Relaxed structures from a DFT study of an adatom of Ti on free-standing monolayer GaS

They can include metastable forms and reference structures, such as a clean host or a free molecule. Learned potentials proposed many of the starting structures, and made any amorphous part.

A slab (Ga72S72Ti, charge +2, net moment 2 μB), relaxed in r2SCAN+rVV10:
145
Lattice="21.4627 0 0 -10.7314 18.5873 0 0 0 21" pbc="T T F"
S 0 2.129 7.471
S -8.888 17.523 7.471
S 8.889 17.523 7.471
S 3.594 2.075 7.56
S 7.163 2.067 7.584
S 10.732 2.065 7.589
S 14.3 2.067 7.584
S 17.87 2.075 7.56
S -1.795 5.18 7.575
S 1.795 5.18 7.575
S 5.372 5.17 7.584
S 8.945 5.165 7.588
S 12.518 5.165 7.588
S 16.091 5.17 7.584
S -3.579 8.265 7.59
S 0 8.267 7.586
S 3.579 8.264 7.59
S 7.154 8.261 7.589
S 10.732 8.259 7.588
S 14.309 8.261 7.589
S -5.363 11.356 7.59
S -1.788 11.359 7.591
S 1.789 11.359 7.591
S 5.364 11.356 7.59
S 8.941 11.351 7.584
S 12.523 11.35 7.584
S -7.143 14.443 7.575
S 7.143 14.443 7.575
S 10.732 14.438 7.56
S -3.571 14.454 7.585
S 0 14.456 7.591
S 3.572 14.454 7.585
S -5.347 17.552 7.575
S -1.784 17.555 7.59
S 1.785 17.555 7.59
S 5.348 17.552 7.575
Ga 0 0 8.295
Ga 3.597 0.004 8.589
Ga 17.867 0.004 8.589
Ga 1.802 3.112 8.589
Ga 5.393 3.113 8.649
Ga 16.071 3.113 8.649
Ga 19.662 3.112 8.589
Ga 0 6.212 8.647
Ga 10.732 12.361 8.649
Ga -5.352 15.482 8.647
Ga 5.352 15.482 8.647
Ga 8.937 15.471 8.589
Ga 12.526 15.471 8.589
Ga 7.173 0.007 8.658
Ga 10.732 0.004 8.666
Ga 14.29 0.007 8.659
Ga 8.953 3.105 8.663
Ga 12.511 3.105 8.663
Ga 3.593 6.208 8.659
Ga 7.166 6.201 8.663
Ga 10.732 6.196 8.665
Ga 14.298 6.201 8.663
Ga 17.871 6.208 8.659
Ga -1.79 9.298 8.665
Ga 1.79 9.298 8.665
Ga 5.37 9.292 8.666
Ga 8.944 9.282 8.663
Ga 12.519 9.282 8.663
Ga 16.094 9.292 8.666
Ga -3.574 12.388 8.664
Ga 0 12.392 8.666
Ga 3.574 12.388 8.665
Ga 7.151 12.372 8.659
Ga 14.312 12.372 8.658
Ga -1.783 15.489 8.664
Ga 1.784 15.489 8.664
Ga -0.001 0.002 10.699
Ga 3.66 0.058 11.035
Ga 17.804 0.058 11.035
Ga 1.88 3.14 11.035
Ga 19.583 3.14 11.035
Ga 8.953 15.389 11.035
Ga 12.511 15.389 11.035
Ga 7.175 0.01 11.098
Ga 10.732 0.005 11.106
Ga 14.289 0.01 11.098
Ga 5.417 3.128 11.09
Ga 8.957 3.107 11.103
Ga 12.507 3.106 11.103
Ga 16.046 3.127 11.09
Ga 0 6.205 11.083
Ga 3.596 6.208 11.099
Ga 7.168 6.203 11.103
Ga 10.732 6.196 11.105
Ga 14.295 6.203 11.103
Ga 17.867 6.208 11.098
Ga -1.789 9.296 11.103
Ga 1.789 9.296 11.103
Ga 5.37 9.291 11.106
Ga 8.944 9.278 11.103
Ga 12.52 9.278 11.103
Ga 16.093 9.291 11.106
Ga 10.732 12.332 11.09
Ga -3.575 12.39 11.103
Ga 0 12.392 11.105
Ga 3.576 12.39 11.103
Ga 7.153 12.369 11.099
Ga 14.31 12.369 11.098
Ga -5.357 15.485 11.082
Ga -1.786 15.489 11.103
Ga 1.787 15.489 11.103
Ga 5.358 15.485 11.083
S 0 1.975 12.04
S -9.021 17.6 12.038
S 9.022 17.6 12.039
S 3.591 2.073 12.159
S 7.161 2.068 12.182
S 10.732 2.066 12.185
S 14.303 2.068 12.182
S 17.873 2.073 12.16
S -1.784 5.141 12.162
S 1.785 5.141 12.162
S 5.372 5.167 12.182
S 8.945 5.164 12.184
S 12.518 5.164 12.184
S 16.092 5.167 12.182
S 0 8.248 12.177
S -3.576 8.257 12.183
S 3.576 8.257 12.182
S 7.155 8.261 12.185
S 10.732 8.259 12.184
S 14.308 8.261 12.185
S -5.368 11.362 12.182
S -1.79 11.358 12.182
S 1.79 11.358 12.182
S 5.369 11.362 12.182
S 8.942 11.352 12.182
S 12.521 11.352 12.182
S 10.732 14.442 12.159
S -7.17 14.471 12.161
S -3.588 14.463 12.176
S 0 14.459 12.182
S 3.589 14.463 12.177
S 7.172 14.471 12.162
S -5.386 17.562 12.161
S -1.792 17.556 12.182
S 1.793 17.556 12.183
S 5.387 17.562 12.162
Ti 0.002 -0.001 13.529

A slab (Ga72S72Ti, charge +2, net moment 2 μB), relaxed in r2SCAN+rVV10:
145
Lattice="21.4627 0 0 -10.7314 18.5873 0 0 0 21" pbc="T T F"
S 0.001 2.104 7.526
S -7.12 14.438 7.525
S 7.123 14.439 7.525
S 10.733 14.435 7.51
S -8.922 17.567 7.51
S 8.925 17.567 7.509
S 3.588 2.076 7.576
S 7.162 2.069 7.582
S 10.733 2.068 7.584
S 14.304 2.069 7.582
S 17.878 2.075 7.576
S -1.791 5.173 7.574
S 1.794 5.173 7.574
S 5.371 5.166 7.581
S 8.946 5.163 7.584
S 12.52 5.163 7.584
S 16.095 5.166 7.581
S -3.576 8.261 7.579
S 0.001 8.264 7.577
S 3.579 8.261 7.579
S 7.156 8.258 7.581
S 10.733 8.255 7.582
S 14.31 8.258 7.581
S 8.94 11.347 7.575
S 12.525 11.347 7.575
S -5.358 11.352 7.574
S -1.785 11.358 7.577
S 1.788 11.358 7.577
S 5.361 11.352 7.574
S -3.565 14.456 7.574
S 0.002 14.458 7.579
S 3.569 14.456 7.574
S -5.351 17.559 7.575
S -1.784 17.558 7.581
S 1.787 17.557 7.581
S 5.354 17.559 7.576
Ga 0.001 0.025 8.498
Ga -8.92 15.478 8.497
Ga 8.923 15.478 8.498
Ga 3.593 0.009 8.6
Ga 17.873 0.009 8.601
Ga -1.793 3.117 8.63
Ga 1.796 3.118 8.629
Ga 0.001 6.206 8.649
Ga -7.14 12.378 8.629
Ga -3.567 12.387 8.649
Ga 3.57 12.387 8.649
Ga 7.142 12.378 8.629
Ga 10.733 12.375 8.6
Ga -5.345 15.486 8.629
Ga 5.348 15.486 8.63
Ga 7.176 0.012 8.654
Ga 10.733 0.007 8.658
Ga 14.289 0.011 8.654
Ga 5.387 3.111 8.654
Ga 8.952 3.103 8.66
Ga 12.514 3.103 8.661
Ga 16.079 3.111 8.654
Ga -3.582 6.203 8.654
Ga 3.585 6.203 8.654
Ga 7.161 6.193 8.658
Ga 10.733 6.188 8.66
Ga 14.305 6.193 8.658
Ga -5.362 9.286 8.654
Ga -1.786 9.295 8.654
Ga 1.789 9.295 8.654
Ga 5.365 9.286 8.654
Ga 8.943 9.271 8.654
Ga 12.522 9.271 8.654
Ga 0.001 12.391 8.654
Ga -1.778 15.493 8.654
Ga 1.782 15.493 8.654
Ga 0.001 0.101 10.925
Ga -8.854 15.44 10.923
Ga 8.858 15.441 10.925
Ga 3.711 0.077 11.048
Ga 17.755 0.077 11.049
Ga 10.733 12.239 11.048
Ga 7.19 0.015 11.095
Ga 10.733 0.007 11.098
Ga 14.276 0.015 11.095
Ga -1.801 3.122 11.07
Ga 1.804 3.123 11.069
Ga 5.397 3.121 11.095
Ga 8.954 3.104 11.101
Ga 12.512 3.104 11.101
Ga 16.069 3.121 11.095
Ga -3.581 6.203 11.093
Ga 0.002 6.205 11.087
Ga 3.584 6.203 11.093
Ga 7.162 6.193 11.098
Ga 10.733 6.186 11.1
Ga 14.304 6.193 11.098
Ga -5.361 9.286 11.093
Ga -1.786 9.295 11.092
Ga 1.789 9.295 11.093
Ga 5.365 9.286 11.093
Ga 8.94 9.257 11.095
Ga 12.526 9.257 11.095
Ga -7.139 12.368 11.069
Ga -3.568 12.388 11.087
Ga 0.001 12.391 11.092
Ga 3.571 12.388 11.087
Ga 7.142 12.368 11.069
Ga -5.336 15.49 11.069
Ga -1.779 15.492 11.093
Ga 1.782 15.492 11.093
Ga 5.34 15.49 11.07
S 0.002 2.049 12.136
S -7.167 14.466 12.135
S 7.17 14.466 12.135
S 10.733 14.505 12.055
S -8.983 17.531 12.057
S 8.987 17.531 12.059
S 3.58 2.073 12.169
S 7.16 2.069 12.18
S 10.733 2.066 12.181
S 14.305 2.069 12.18
S 17.886 2.073 12.17
S -1.786 5.158 12.165
S 1.789 5.158 12.165
S 5.368 5.168 12.178
S 8.944 5.164 12.181
S 12.521 5.164 12.181
S 16.098 5.168 12.178
S -3.575 8.262 12.173
S 0.001 8.26 12.17
S 3.578 8.262 12.173
S 7.153 8.259 12.178
S 10.733 8.256 12.18
S 14.313 8.259 12.178
S -5.369 11.363 12.164
S -1.789 11.361 12.17
S 1.792 11.361 12.17
S 5.372 11.363 12.165
S 8.938 11.355 12.169
S 12.527 11.354 12.169
S -3.581 14.46 12.164
S 0.002 14.457 12.173
S 3.584 14.46 12.165
S -5.357 17.553 12.169
S -1.784 17.554 12.178
S 1.787 17.554 12.179
S 5.36 17.553 12.169
Ti 10.735 16.52 13.491

A slab (Ga72S72Ti), relaxed in r2SCAN+rVV10:
145
Lattice="21.4627 0 0 -10.7314 18.5873 0 0 0 21" pbc="T T F"
S -1.796 5.239 7.347
S 5.295 17.523 7.347
S 0.029 2.064 7.366
S 17.884 2.066 7.401
S 1.8 5.168 7.448
S 0.002 8.287 7.436
S 1.784 11.361 7.442
S 3.555 14.442 7.436
S 7.156 14.444 7.448
S -8.933 17.549 7.444
S 8.958 17.53 7.366
S 3.592 2.072 7.474
S 7.174 2.071 7.495
S 10.769 2.069 7.514
S 12.547 5.147 7.518
S 5.386 5.162 7.476
S 8.97 5.156 7.51
S 7.173 8.25 7.482
S 10.751 8.241 7.51
S 14.323 8.226 7.514
S -3.591 8.271 7.466
S 3.588 8.26 7.454
S 5.372 11.35 7.454
S 8.954 11.341 7.475
S 12.525 11.339 7.495
S -5.375 11.355 7.485
S -1.801 11.37 7.458
S 10.733 14.44 7.473
S -7.158 14.453 7.473
S -3.588 14.463 7.473
S -0.016 14.462 7.458
S -5.364 17.56 7.473
S -1.79 17.565 7.485
S 1.773 17.561 7.466
S 14.398 2.088 7.654
S 16.122 5.073 7.655
Ga 21.448 0.009 8.45
Ga -1.765 3.156 8.373
Ga 7.116 18.537 8.371
Ga 3.577 0.001 8.534
Ga 1.772 3.095 8.493
Ga -0.014 6.211 8.482
Ga 3.589 6.199 8.53
Ga -1.795 9.301 8.526
Ga 1.792 9.3 8.518
Ga 5.376 9.287 8.536
Ga -3.584 12.395 8.546
Ga -0.005 12.394 8.525
Ga 3.573 12.385 8.518
Ga 7.158 12.379 8.53
Ga -5.373 15.493 8.548
Ga -1.796 15.494 8.545
Ga 1.778 15.49 8.526
Ga 5.345 15.494 8.482
Ga 8.937 15.504 8.493
Ga 12.518 15.489 8.534
Ga 7.155 0.002 8.559
Ga 10.735 -0.001 8.57
Ga 5.382 3.103 8.556
Ga 8.971 3.091 8.581
Ga 12.548 3.1 8.626
Ga -3.545 6.216 8.564
Ga 7.174 6.189 8.564
Ga 10.764 6.177 8.593
Ga 14.32 6.17 8.626
Ga -5.364 9.291 8.57
Ga 8.958 9.28 8.564
Ga 12.54 9.272 8.581
Ga 10.735 12.375 8.555
Ga 14.306 12.389 8.559
Ga 3.576 18.549 8.564
Ga 16.249 3.009 8.813
Ga 17.677 0.113 10.774
Ga 19.473 3.222 10.776
Ga 0.002 -0.001 10.889
Ga 1.771 3.147 10.939
Ga -0.014 6.223 10.919
Ga 5.334 15.488 10.919
Ga 8.892 15.479 10.939
Ga 3.562 0.012 10.97
Ga 7.143 0.003 10.996
Ga 5.361 3.105 10.993
Ga 8.963 3.088 11.02
Ga -3.561 6.231 11.002
Ga 3.587 6.203 10.967
Ga 7.168 6.19 11.001
Ga 10.766 6.175 11.034
Ga -5.364 9.298 11.009
Ga -1.791 9.309 10.965
Ga 1.791 9.303 10.953
Ga 5.373 9.289 10.974
Ga 8.955 9.284 11.001
Ga 12.538 9.28 11.02
Ga -3.586 12.4 10.983
Ga -0.005 12.394 10.962
Ga 3.57 12.384 10.953
Ga 7.153 12.379 10.966
Ga 10.723 12.391 10.993
Ga 14.3 12.399 10.996
Ga -5.383 15.499 10.986
Ga -1.801 15.493 10.983
Ga 1.774 15.483 10.965
Ga 12.501 15.497 10.97
Ga -0.003 18.583 11.009
Ga 3.555 18.555 11.002
Ga 12.572 3.089 11.053
Ga 14.342 6.155 11.053
Ga 16.512 2.856 11.371
S -0.102 2.062 12.005
S 3.529 2.081 12.039
S -1.752 5.187 12.017
S 1.769 5.181 12.019
S 0.008 8.275 12.021
S 3.574 8.264 12.039
S -1.789 11.371 12.044
S 1.787 11.36 12.035
S 5.361 11.359 12.039
S 3.569 14.442 12.021
S -0.011 14.451 12.044
S 7.128 14.464 12.019
S 10.693 14.49 12.04
S 5.364 17.511 12.016
S -8.982 17.577 12.029
S 8.893 17.645 12.002
S 14.352 2.012 12.077
S 7.141 2.066 12.074
S 10.745 2.051 12.099
S 5.36 5.168 12.064
S 8.949 5.157 12.088
S 12.542 5.15 12.139
S 16.165 5.15 12.076
S -3.56 8.294 12.075
S 7.155 8.261 12.066
S 10.739 8.258 12.087
S 14.328 8.256 12.099
S -5.372 11.375 12.069
S 8.935 11.361 12.064
S 12.512 11.369 12.073
S -7.18 14.475 12.06
S -3.594 14.466 12.057
S 1.769 17.522 12.075
S -5.394 17.567 12.06
S -1.806 17.551 12.069
Ti 18.95 1.451 12.531
S 17.361 2.369 13.653

A slab (Ga72S72Ti, net moment 2 μB), relaxed in r2SCAN+rVV10:
145
Lattice="21.4627 0 0 -10.7314 18.5873 0 0 0 21" pbc="T T F"
S 0.001 2.216 7.81
S -8.816 17.484 7.816
S 8.814 17.48 7.811
S 7.147 2.071 8.101
S 10.732 2.067 8.107
S 14.317 2.071 8.1
S 5.366 5.155 8.101
S 8.944 5.164 8.101
S 12.52 5.164 8.101
S 16.098 5.154 8.1
S -3.575 8.261 8.097
S 0.001 8.262 8.099
S 3.576 8.261 8.097
S 7.156 8.262 8.107
S 10.732 8.262 8.102
S 14.309 8.262 8.108
S -5.366 11.363 8.098
S -1.79 11.359 8.108
S 1.791 11.359 8.108
S 5.367 11.362 8.097
S 8.952 11.365 8.102
S 12.512 11.366 8.102
S -3.577 14.458 8.1
S 0 14.459 8.108
S 3.578 14.457 8.099
S -1.79 17.554 8.097
S 1.791 17.554 8.096
S 3.553 2.052 8.198
S 17.912 2.051 8.196
S -1.791 5.151 8.172
S 1.794 5.151 8.173
S -7.168 14.462 8.177
S 7.168 14.461 8.175
S 10.731 14.488 8.202
S -5.376 17.566 8.176
S 5.375 17.564 8.173
Ga -0.003 0.004 8.507
Ga 7.172 0.015 9.19
Ga 14.291 0.015 9.188
Ga -1.702 3.049 9.194
Ga 1.704 3.05 9.194
Ga 5.376 3.104 9.201
Ga 8.94 3.1 9.177
Ga 12.525 3.1 9.176
Ga 16.089 3.104 9.201
Ga 0.001 6.217 9.206
Ga 3.599 6.205 9.19
Ga 7.154 6.193 9.177
Ga 10.732 6.197 9.175
Ga 14.31 6.192 9.177
Ga 17.866 6.205 9.189
Ga -5.361 9.297 9.173
Ga -1.787 9.291 9.178
Ga 1.789 9.291 9.178
Ga 5.362 9.297 9.173
Ga 8.947 9.298 9.177
Ga 12.518 9.298 9.177
Ga -3.579 12.395 9.179
Ga 0.001 12.392 9.178
Ga 3.58 12.394 9.179
Ga 7.158 12.37 9.19
Ga 10.732 12.382 9.203
Ga 14.305 12.371 9.191
Ga -5.348 15.48 9.209
Ga -1.791 15.491 9.179
Ga 1.792 15.491 9.178
Ga 5.348 15.48 9.207
Ga -8.944 15.592 9.198
Ga 8.942 15.591 9.199
Ga -7.24 18.539 9.199
Ga 7.24 18.538 9.192
Ga 0 18.583 9.173
Ga 10.722 18.585 10.845
Ga 7.19 0.012 11.617
Ga 14.275 0.012 11.614
Ga 5.38 3.106 11.632
Ga 8.942 3.102 11.616
Ga 12.524 3.101 11.616
Ga 16.088 3.104 11.631
Ga 0.001 6.225 11.633
Ga 3.605 6.22 11.616
Ga 7.157 6.193 11.616
Ga 10.733 6.196 11.612
Ga 14.309 6.192 11.616
Ga 17.86 6.219 11.615
Ga -5.361 9.296 11.612
Ga -1.788 9.294 11.619
Ga 1.789 9.295 11.619
Ga 5.363 9.296 11.611
Ga 8.948 9.295 11.617
Ga 12.517 9.295 11.617
Ga -3.576 12.392 11.62
Ga 0 12.392 11.614
Ga 3.577 12.392 11.619
Ga 7.148 12.356 11.616
Ga 10.731 12.378 11.634
Ga 14.316 12.357 11.618
Ga -5.34 15.476 11.636
Ga -1.788 15.489 11.619
Ga 1.789 15.489 11.619
Ga 5.34 15.475 11.634
Ga 0.001 18.583 11.611
Ga -1.708 3.074 11.676
Ga 1.713 3.078 11.677
Ga -8.923 15.569 11.681
Ga 8.923 15.57 11.681
Ga -7.212 18.533 11.681
Ga 7.216 18.526 11.675
S 3.563 2.058 12.663
S 7.162 2.07 12.708
S 10.733 2.065 12.682
S 14.304 2.07 12.707
S 17.904 2.054 12.657
S -1.817 5.2 12.663
S 1.818 5.202 12.665
S 5.374 5.168 12.708
S 8.948 5.166 12.689
S 12.518 5.166 12.689
S 16.092 5.166 12.706
S -3.581 8.274 12.697
S 0.001 8.281 12.711
S 3.583 8.275 12.698
S 7.155 8.262 12.682
S 10.732 8.257 12.69
S 14.31 8.261 12.682
S -5.356 11.348 12.699
S 5.357 11.348 12.698
S -1.787 11.36 12.688
S 1.788 11.36 12.688
S 8.943 11.351 12.709
S 12.52 11.352 12.709
S -7.135 14.413 12.667
S -3.559 14.447 12.712
S 3.559 14.447 12.711
S 7.135 14.412 12.665
S 0.001 14.456 12.688
S 10.731 14.476 12.664
S -5.316 17.562 12.666
S -1.773 17.553 12.698
S 1.776 17.553 12.697
S 5.318 17.562 12.663
S 0.003 2.402 13.098
S -8.646 17.385 13.106
S 8.643 17.382 13.11
Ti 10.73 18.583 13.19

A slab (Ga72S72Ti, net moment 4 μB), relaxed in r2SCAN+rVV10:
145
Lattice="21.4627 0 0 -10.7314 18.5873 0 0 0 21" pbc="T T F"
S 0 2.094 7.44
S 3.582 2.067 7.431
S 17.881 2.068 7.43
S -1.785 5.177 7.449
S 1.786 5.176 7.45
S 10.731 14.451 7.431
S -8.921 17.542 7.441
S 5.355 17.546 7.45
S 8.919 17.541 7.44
S 7.154 2.064 7.461
S 10.731 2.063 7.458
S 14.309 2.064 7.46
S 5.364 5.164 7.46
S 8.943 5.163 7.457
S 12.52 5.163 7.457
S 16.099 5.164 7.459
S -3.576 8.265 7.459
S 0 8.267 7.462
S 3.576 8.265 7.459
S 7.153 8.262 7.458
S 10.731 8.262 7.457
S 14.31 8.262 7.458
S -5.362 11.359 7.459
S -1.787 11.36 7.459
S 1.787 11.36 7.459
S 5.362 11.358 7.459
S 8.941 11.36 7.46
S 12.521 11.36 7.46
S -7.143 14.453 7.451
S -3.573 14.454 7.462
S 0 14.455 7.459
S 3.573 14.454 7.463
S 7.142 14.453 7.451
S -5.357 17.547 7.451
S -1.787 17.552 7.459
S 1.786 17.552 7.459
Ga -0.002 0.002 8.414
Ga 3.597 0.008 8.518
Ga 7.157 -0.002 8.532
Ga 14.306 -0.002 8.532
Ga 17.863 0.01 8.517
Ga 1.807 3.113 8.518
Ga 5.36 3.097 8.529
Ga 8.944 3.098 8.531
Ga 12.519 3.098 8.53
Ga 16.102 3.096 8.528
Ga 19.656 3.114 8.518
Ga -3.576 6.199 8.532
Ga 0 6.2 8.53
Ga 3.576 6.199 8.532
Ga 7.154 6.197 8.531
Ga 10.732 6.196 8.53
Ga 14.309 6.197 8.53
Ga -5.363 9.295 8.533
Ga -1.788 9.299 8.535
Ga 1.789 9.299 8.536
Ga 5.363 9.295 8.534
Ga 8.942 9.293 8.531
Ga 12.521 9.293 8.531
Ga -7.151 12.391 8.532
Ga -3.573 12.389 8.535
Ga 0 12.392 8.535
Ga 3.573 12.389 8.536
Ga 7.151 12.39 8.533
Ga 10.731 12.397 8.528
Ga -5.362 15.487 8.53
Ga -1.784 15.487 8.535
Ga 1.785 15.487 8.535
Ga 5.362 15.488 8.531
Ga 8.939 15.468 8.518
Ga 12.522 15.468 8.517
Ga 0 18.585 8.533
Ga -0.003 0.004 10.828
Ga 3.608 0.023 10.954
Ga 7.159 -0.001 10.969
Ga 14.304 -0.001 10.969
Ga 17.856 0.02 10.953
Ga 1.82 3.115 10.953
Ga 5.372 3.103 10.968
Ga 8.946 3.098 10.968
Ga 12.518 3.098 10.967
Ga 16.092 3.101 10.967
Ga 19.643 3.114 10.953
Ga -3.578 6.199 10.968
Ga 0 6.192 10.967
Ga 3.578 6.199 10.969
Ga 7.155 6.198 10.968
Ga 10.732 6.196 10.968
Ga 14.308 6.198 10.967
Ga -5.362 9.295 10.97
Ga -1.789 9.297 10.971
Ga 1.79 9.297 10.972
Ga 5.362 9.295 10.971
Ga 8.942 9.292 10.968
Ga 12.522 9.291 10.968
Ga -7.151 12.388 10.969
Ga -3.575 12.389 10.972
Ga 0 12.392 10.974
Ga 3.575 12.389 10.972
Ga 7.152 12.389 10.969
Ga 10.731 12.384 10.968
Ga -5.369 15.492 10.967
Ga -1.785 15.489 10.972
Ga 1.785 15.489 10.972
Ga 5.369 15.492 10.967
Ga 8.946 15.453 10.954
Ga 12.517 15.451 10.953
Ga 0 18.584 10.971
S 0 2.053 12.035
S 7.158 2.064 12.041
S 10.732 2.064 12.043
S 14.306 2.064 12.041
S -1.79 5.163 12.045
S 1.79 5.163 12.045
S 5.366 5.167 12.042
S 8.943 5.163 12.042
S 12.52 5.163 12.042
S 16.097 5.166 12.041
S -3.577 8.263 12.047
S 0 8.259 12.041
S 3.577 8.263 12.048
S 7.154 8.261 12.043
S 10.732 8.261 12.042
S 14.31 8.261 12.043
S -5.364 11.358 12.047
S -1.787 11.36 12.049
S 1.787 11.36 12.049
S 5.364 11.358 12.048
S 8.94 11.357 12.042
S 12.523 11.357 12.042
S -7.155 14.455 12.045
S -3.58 14.458 12.041
S 0 14.455 12.049
S 3.58 14.458 12.041
S 7.156 14.456 12.045
S -8.953 17.561 12.026
S -5.365 17.557 12.045
S -1.787 17.554 12.048
S 1.787 17.554 12.047
S 5.365 17.557 12.045
S 8.953 17.561 12.031
S 3.585 2.071 12.055
S 17.878 2.07 12.054
S 10.731 14.448 12.055
Ti -10.728 18.584 13.57

A slab (Ga72S72Ti, charge +1, net moment 3 μB), relaxed in r2SCAN+rVV10:
145
Lattice="21.4627 0 0 -10.7314 18.5873 0 0 0 21" pbc="T T F"
S 0 2.104 7.489
S 3.586 2.071 7.528
S 7.158 2.067 7.54
S 10.731 2.066 7.539
S 14.304 2.068 7.54
S 17.877 2.071 7.527
S -1.793 5.175 7.534
S 1.793 5.175 7.534
S 5.369 5.166 7.54
S 8.944 5.164 7.539
S 12.518 5.164 7.538
S 16.093 5.166 7.54
S -3.579 8.264 7.539
S 0 8.264 7.541
S 3.578 8.264 7.54
S 7.154 8.261 7.539
S 10.731 8.26 7.538
S 14.308 8.261 7.539
S -5.364 11.357 7.539
S -1.788 11.359 7.542
S 1.789 11.359 7.542
S 5.364 11.357 7.539
S 8.942 11.354 7.54
S 12.521 11.355 7.54
S -7.146 14.448 7.532
S 7.146 14.448 7.533
S 10.731 14.446 7.527
S -3.574 14.456 7.54
S 0 14.457 7.541
S 3.575 14.456 7.54
S -8.909 17.536 7.489
S 8.909 17.535 7.488
S -5.353 17.553 7.532
S -1.786 17.555 7.539
S 1.786 17.555 7.539
S 5.353 17.553 7.532
Ga 0 0 8.418
Ga 3.595 0.003 8.582
Ga 7.166 0.003 8.613
Ga 10.731 0.003 8.615
Ga 14.297 0.004 8.612
Ga 17.868 0.004 8.581
Ga 1.8 3.111 8.582
Ga 5.379 3.106 8.61
Ga 8.948 3.102 8.614
Ga 12.514 3.103 8.614
Ga 16.085 3.106 8.61
Ga 19.662 3.111 8.583
Ga 0 6.204 8.608
Ga 3.586 6.205 8.613
Ga 7.16 6.199 8.614
Ga 10.731 6.196 8.614
Ga 14.302 6.199 8.614
Ga 17.877 6.205 8.613
Ga -1.79 9.296 8.615
Ga 1.79 9.296 8.615
Ga 5.368 9.293 8.615
Ga 8.944 9.287 8.614
Ga 12.519 9.287 8.614
Ga 16.095 9.293 8.614
Ga -3.576 12.389 8.615
Ga 0 12.392 8.616
Ga 3.576 12.39 8.615
Ga 7.151 12.38 8.613
Ga 10.731 12.377 8.61
Ga 14.312 12.381 8.612
Ga -5.358 15.486 8.607
Ga -1.785 15.49 8.615
Ga 1.786 15.49 8.615
Ga 5.359 15.486 8.607
Ga 8.937 15.472 8.581
Ga 12.525 15.472 8.581
Ga -0.001 0.004 10.82
Ga 3.629 0.034 11.023
Ga 17.835 0.034 11.022
Ga 1.845 3.125 11.023
Ga 19.619 3.125 11.023
Ga 0 6.201 11.045
Ga 8.949 15.428 11.022
Ga 12.516 15.427 11.021
Ga -5.361 15.487 11.044
Ga 5.362 15.487 11.044
Ga 7.169 0.004 11.051
Ga 10.732 0.003 11.054
Ga 14.294 0.004 11.05
Ga 5.391 3.113 11.051
Ga 8.95 3.104 11.053
Ga 12.512 3.104 11.053
Ga 16.071 3.112 11.05
Ga 3.587 6.206 11.052
Ga 7.162 6.2 11.053
Ga 10.731 6.197 11.053
Ga 14.3 6.199 11.053
Ga 17.875 6.206 11.051
Ga -1.79 9.296 11.053
Ga 1.789 9.296 11.053
Ga 5.368 9.292 11.053
Ga 8.944 9.285 11.053
Ga 12.519 9.285 11.053
Ga 16.095 9.292 11.053
Ga -3.576 12.389 11.053
Ga 0 12.392 11.054
Ga 3.576 12.39 11.053
Ga 7.151 12.377 11.051
Ga 10.732 12.362 11.05
Ga 14.313 12.377 11.051
Ga -1.786 15.49 11.053
Ga 1.787 15.49 11.053
S -8.958 17.564 12.05
S 0 2.05 12.055
S 3.585 2.07 12.13
S 7.16 2.067 12.129
S 10.731 2.067 12.131
S 14.303 2.067 12.129
S 17.878 2.07 12.13
S -1.791 5.16 12.122
S 1.791 5.16 12.122
S 5.369 5.167 12.13
S 8.944 5.165 12.131
S 12.517 5.165 12.131
S 16.092 5.167 12.129
S -3.578 8.262 12.13
S 0 8.256 12.127
S 3.578 8.262 12.131
S 7.155 8.261 12.131
S 10.731 8.26 12.131
S 14.307 8.26 12.131
S -5.365 11.357 12.131
S -1.789 11.359 12.13
S 1.789 11.36 12.13
S 5.366 11.358 12.13
S 8.942 11.354 12.13
S 12.522 11.354 12.13
S 10.733 14.449 12.131
S -7.158 14.456 12.122
S -3.581 14.459 12.125
S 0 14.458 12.13
S 3.582 14.46 12.126
S 7.16 14.456 12.121
S -5.366 17.558 12.122
S -1.787 17.555 12.131
S 1.788 17.556 12.131
S 5.367 17.559 12.121
S 8.958 17.563 12.052
Ti 0 -0.002 13.512
